Relaxed structures: Fm-3m ZrO2(111) on Cmce LaOS(110)

4 cells of ZrO2(111) on 1 of LaOS(110), with [1-21] along [001]; the film is strained by +0.6% and −4.8% in the plane and +2.6% along its normal. The learned potential PET-MAD placed the film on the substrate, for up to three pairs of terminations. DFT then relaxed up to 6 Å on each side of the interface, with the rest of the substrate held and the rest of the film rigid, and the same atoms of each slab alone.

The interface (14 La, 70 O, 14 S and 28 Zr atoms), relaxed in r2SCAN+rVV10:
126
Lattice="5.9226 0 0 0 7.23 0 0 0 53.76" pbc="T T F"
S 3.828 0.259 7.026
La 0.01 5.305 7.363
O 4.545 3.823 8.02
O 1.356 3.751 8.087
S 2.324 7.078 8.453
La 5.885 2.023 8.79
La 2.954 4.139 9.701
S 5.21 6.43 9.954
O 1.469 2.421 10.648
O 4.437 2.459 10.578
S 0.779 5.774 11.292
La 2.952 0.781 11.476
La 0 2.924 12.433
S 3.702 5.163 12.628
O 1.481 1.231 13.332
O 4.442 1.258 13.273
S 2.221 4.556 13.977
La 0 6.795 14.173
La 2.961 1.709 15.136
S 5.182 3.948 15.332
O 1.481 0.016 16.036
O 4.442 0.043 15.977
S 0.741 3.342 16.681
La 2.961 5.58 16.876
La 0 0.494 17.84
S 3.702 2.733 18.035
O 1.481 6.032 18.739
O 4.442 6.058 18.68
S 2.221 2.127 19.384
La 0 4.365 19.579
La 2.967 6.506 20.539
S 5.184 1.485 20.822
O 1.476 4.839 21.419
O 4.447 4.868 21.357
S 0.793 0.869 22.123
La 2.933 3.168 22.341
La 0.017 5.266 23.209
S 3.667 0.183 23.639
O 4.54 3.567 23.921
O 1.368 3.556 24.017
La 5.848 2.067 24.783
S 2.224 6.849 25.045
O 4.327 1.089 26.861
O 4.147 4.299 26.964
O 0.981 2.61 27.138
O 0.815 6.155 27.143
Zr 2.961 6.165 27.473
Zr 3.035 2.594 27.928
Zr 0.044 0.735 28.029
Zr 0.013 4.41 27.979
O 2.21 0.675 28.476
O 2.17 4.502 28.574
O 4.718 6.276 28.68
O 4.952 2.594 28.845
O 0.08 0.717 30.104
O 2.781 2.581 30.105
O 0.037 4.507 30.071
O 2.856 6.229 30.424
Zr 4.9 2.611 30.944
Zr 1.952 4.446 30.936
Zr 4.877 6.222 30.894
Zr 1.965 0.763 30.991
O 3.995 0.86 31.669
O 0.903 2.619 31.724
O 3.978 4.351 31.654
O 0.872 6.21 31.785
O 1.847 0.799 33.182
O 4.809 2.607 33.182
O 1.847 4.414 33.182
O 4.809 6.221 33.182
Zr 3.842 0.8 33.953
Zr 0.88 2.607 33.953
Zr 3.842 4.415 33.953
Zr 0.88 6.222 33.953
O 5.834 0.798 34.722
O 2.873 2.606 34.722
O 5.834 4.413 34.722
O 2.873 6.221 34.722
O 3.822 0.799 36.193
O 0.86 2.607 36.193
O 3.822 4.414 36.193
O 0.86 6.221 36.193
Zr 5.816 0.8 36.964
Zr 2.855 2.607 36.964
Zr 5.816 4.415 36.964
Zr 2.855 6.222 36.964
O 1.886 0.798 37.732
O 4.847 2.606 37.732
O 1.886 4.413 37.732
O 4.847 6.221 37.732
O 5.796 0.799 39.203
O 2.834 2.607 39.203
O 5.796 4.414 39.203
O 2.834 6.221 39.203
Zr 1.867 0.8 39.974
Zr 4.829 2.607 39.974
Zr 1.867 4.415 39.974
Zr 4.829 6.222 39.974
O 3.86 0.798 40.743
O 0.899 2.606 40.743
O 3.86 4.413 40.743
O 0.899 6.221 40.743
O 1.802 0.798 42.209
O 4.763 2.606 42.209
O 1.802 4.413 42.209
O 4.763 6.221 42.209
Zr 3.786 0.798 42.977
Zr 0.825 2.605 42.977
Zr 3.786 4.413 42.977
Zr 0.825 6.22 42.977
O 5.774 0.798 43.753
O 2.813 2.605 43.753
O 5.774 4.413 43.753
O 2.813 6.22 43.753
O 3.704 0.797 45.17
O 0.743 2.605 45.17
O 3.704 4.412 45.17
O 0.743 6.22 45.17
Zr 5.739 0.794 45.943
Zr 2.778 2.602 45.943
Zr 5.739 4.409 45.943
Zr 2.778 6.217 45.943
O 1.732 0.798 46.788
O 4.694 2.606 46.788
O 1.732 4.413 46.788
O 4.694 6.221 46.788

The strained slab of Fm-3m ZrO2(111) alone (56 O and 28 Zr atoms), relaxed in r2SCAN+rVV10:
84
Lattice="5.9226 0 0 0 7.23 0 0 0 33.6" pbc="T T F"
O 4.004 0.799 6.971
O 1.043 2.607 6.971
O 4.004 4.414 6.971
O 1.043 6.222 6.971
Zr 0.004 0.798 7.81
Zr 2.965 2.606 7.81
Zr 0.004 4.413 7.81
Zr 2.965 6.221 7.81
O 2.029 0.799 8.579
O 4.991 2.606 8.579
O 2.029 4.414 8.579
O 4.991 6.221 8.579
O 5.883 0.799 9.998
O 2.921 2.607 9.998
O 5.883 4.414 9.998
O 2.921 6.222 9.998
Zr 1.949 0.799 10.774
Zr 4.91 2.607 10.774
Zr 1.949 4.415 10.774
Zr 4.91 6.222 10.774
O 3.932 0.799 11.547
O 0.971 2.607 11.547
O 3.932 4.414 11.547
O 0.971 6.222 11.547
O 1.868 0.8 13.02
O 4.829 2.607 13.02
O 1.868 4.415 13.02
O 4.829 6.223 13.02
Zr 3.862 0.801 13.79
Zr 0.901 2.608 13.79
Zr 3.862 4.416 13.79
Zr 0.901 6.223 13.79
O 5.855 0.799 14.559
O 2.894 2.607 14.559
O 5.855 4.415 14.559
O 2.894 6.222 14.559
O 3.842 0.8 16.03
O 0.881 2.607 16.03
O 3.842 4.415 16.03
O 0.881 6.223 16.03
Zr 5.836 0.801 16.801
Zr 2.875 2.608 16.801
Zr 5.836 4.416 16.801
Zr 2.875 6.223 16.801
O 1.907 0.799 17.569
O 4.868 2.607 17.569
O 1.907 4.415 17.569
O 4.868 6.222 17.569
O 5.816 0.8 19.041
O 2.855 2.607 19.041
O 5.816 4.415 19.041
O 2.855 6.223 19.041
Zr 1.888 0.801 19.811
Zr 4.849 2.608 19.811
Zr 1.888 4.416 19.811
Zr 4.849 6.223 19.811
O 3.881 0.799 20.58
O 0.919 2.607 20.58
O 3.881 4.415 20.58
O 0.919 6.222 20.58
O 1.823 0.799 22.046
O 4.784 2.607 22.046
O 1.823 4.414 22.046
O 4.784 6.222 22.046
Zr 3.807 0.799 22.814
Zr 0.846 2.606 22.814
Zr 3.807 4.414 22.814
Zr 0.846 6.221 22.814
O 5.795 0.799 23.59
O 2.833 2.606 23.59
O 5.795 4.414 23.59
O 2.833 6.221 23.59
O 3.725 0.798 25.007
O 0.764 2.606 25.007
O 3.725 4.413 25.007
O 0.764 6.221 25.007
Zr 5.76 0.795 25.781
Zr 2.798 2.603 25.781
Zr 5.76 4.41 25.781
Zr 2.798 6.218 25.781
O 1.753 0.799 26.626
O 4.714 2.607 26.626
O 1.753 4.415 26.626
O 4.714 6.222 26.626
